Relaxed structures: I-42d MgGeP2(001) on I4/mcm Ba3TiS5(001)

2 cells of MgGeP2(001) on 1 of Ba3TiS5(001), with [110] along [100]; the film is strained by +3.7% and +3.7% in the plane and −5.5% along its normal. The learned potential PET-MAD placed the film on the substrate, for up to three pairs of terminations. DFT then relaxed up to 6 Å on each side of the interface, with the rest of the substrate held and the rest of the film rigid, and the same atoms of each slab alone.

The interface (18 Ba, 14 Ge, 14 Mg, 28 P, 30 S and 6 Ti atoms), relaxed in r2SCAN+rVV10:
110
Lattice="8.4275 0 0 0 8.4275 0 0 0 53.76" pbc="T T F"
S 3.976 4.101 6.546
Ba 3.47 6.873 6.822
Ba 1.348 3.05 6.933
S 2.66 0.915 8.686
S 1.265 5.568 8.727
S 7.304 2.8 8.873
S 5.559 7.115 8.936
Ti 0.041 4.239 10.113
Ba 4.325 4.189 10.137
Ti 4.16 8.4 10.119
Ba 8.389 0.002 10.425
S 5.363 1.309 11.478
S 1.359 3.022 11.48
S 7.19 5.414 11.549
S 2.994 7.146 11.56
S 0 0 13.614
Ba 2.854 1.36 13.614
Ba 7.067 2.854 13.614
S 4.214 4.214 13.614
Ba 1.36 5.574 13.614
Ba 5.574 7.067 13.614
S 5.47 1.257 15.721
S 1.257 2.957 15.721
S 7.171 5.47 15.721
S 2.957 7.171 15.721
Ba 0 0 17.081
Ti 4.214 0 17.081
Ti 0 4.214 17.081
Ba 4.214 4.214 17.081
S 2.957 1.257 18.44
S 7.171 2.957 18.44
S 1.257 5.47 18.44
S 5.47 7.171 18.44
S 0 0 20.548
Ba 5.574 1.36 20.548
Ba 1.36 2.854 20.548
S 4.214 4.214 20.548
Ba 7.067 5.574 20.548
Ba 2.854 7.067 20.548
S 2.939 1.245 22.613
S 1.281 5.453 22.627
S 7.275 2.938 22.656
S 5.371 7.179 22.683
Ba 4.275 4.176 23.746
Ba 8.385 8.395 23.751
Ti 4.125 0.029 24.102
Ti 0.091 4.199 24.074
S 7.193 5.561 25.245
S 5.418 1.408 25.29
S 1.546 3.112 25.457
S 2.683 7.401 25.499
Ba 0.92 5.47 27.437
Ba 3.406 1.334 27.636
P 6.117 2.831 29.161
S 1.681 3.458 29.618
P 2.342 7.36 29.601
Mg 1.634 1.145 30.802
Mg 5.875 4.738 30.792
Ge 1.864 5.462 30.808
Ge 5.898 1.609 30.938
P 8.158 5.467 31.912
P 7.827 0.962 32.034
P 3.911 1.275 32.099
P 3.755 5.21 32.138
Mg 8.06 3.255 33.288
Ge 7.974 7.392 33.283
Mg 3.825 7.459 33.32
Ge 3.824 3.234 33.373
P 1.539 7.568 34.535
P 1.841 3.085 34.596
P 5.81 3.358 34.589
P 6.056 7.293 34.597
Ge 1.7 1.108 35.834
Mg 5.913 1.111 35.836
Mg 1.7 5.325 35.836
Ge 5.914 5.322 35.834
P 3.666 0.969 37.086
P 8.161 1.254 37.086
P 7.879 5.183 37.086
P 3.947 5.468 37.086
Mg 3.806 3.218 38.337
Ge 8.017 3.219 38.337
Ge 3.803 7.433 38.337
Mg 8.02 7.432 38.337
P 6.054 3.077 39.59
P 1.556 3.355 39.586
P 1.841 7.29 39.59
P 5.769 7.569 39.586
Mg 1.7 1.111 40.841
Ge 5.914 1.108 40.839
Ge 1.7 5.322 40.839
Mg 5.913 5.325 40.841
P 7.889 0.987 42.066
P 3.953 1.222 42.129
P 3.675 5.2 42.066
P 8.166 5.436 42.129
Ge 3.79 3.248 43.303
Ge 8.004 7.461 43.303
Mg 8.036 3.167 43.417
Mg 3.822 7.381 43.417
P 5.729 3.357 44.594
P 1.516 7.57 44.594
P 1.886 3.127 44.672
P 6.099 7.34 44.672
Ge 2.276 1.047 45.674
Ge 6.49 5.261 45.674
Mg 5.525 1.173 45.908
Mg 1.311 5.386 45.908
P 3.605 0.332 47.218
P 7.819 4.546 47.218

The strained slab of I-42d MgGeP2(001) alone (14 Ge, 14 Mg and 28 P atoms), relaxed in r2SCAN+rVV10:
56
Lattice="8.4275 0 0 0 8.4275 0 0 0 32" pbc="T T F"
P 6.873 3.083 7.245
P 2.644 7.295 7.237
Mg 1.602 0.779 8.391
Mg 5.816 4.992 8.391
Ge 6.005 1.684 8.629
Ge 1.79 5.899 8.63
P 3.908 1.321 9.621
P 8.122 5.533 9.622
P 7.883 0.916 9.746
P 3.67 5.132 9.746
Mg 8.05 3.245 10.855
Mg 3.838 7.46 10.856
Ge 3.783 3.195 11.025
Ge 7.997 7.408 11.025
P 1.812 3.082 12.248
P 5.805 3.356 12.204
P 6.026 7.295 12.248
P 1.591 7.57 12.204
Ge 1.702 1.108 13.486
Mg 5.916 1.111 13.488
Mg 1.702 5.325 13.488
Ge 5.916 5.322 13.486
P 3.668 0.969 14.738
P 8.163 1.254 14.738
P 7.882 5.183 14.738
P 3.95 5.468 14.738
Mg 3.809 3.218 15.99
Ge 8.019 3.219 15.99
Ge 3.805 7.432 15.99
Mg 8.022 7.432 15.99
P 6.057 3.076 17.242
P 1.558 3.355 17.238
P 1.843 7.29 17.242
P 5.772 7.569 17.238
Mg 1.702 1.111 18.493
Ge 5.916 1.108 18.491
Ge 1.702 5.322 18.491
Mg 5.916 5.325 18.493
P 7.891 0.987 19.718
P 3.678 5.2 19.718
P 3.955 1.222 19.782
P 8.169 5.435 19.782
Ge 3.792 3.248 20.956
Ge 8.006 7.461 20.956
Mg 8.038 3.167 21.07
Mg 3.825 7.381 21.07
P 5.732 3.357 22.247
P 1.518 7.57 22.247
P 1.888 3.127 22.325
P 6.102 7.34 22.325
Ge 2.279 1.047 23.327
Ge 6.492 5.26 23.327
Mg 5.527 1.173 23.56
Mg 1.313 5.386 23.56
P 3.608 0.332 24.871
P 7.821 4.545 24.871
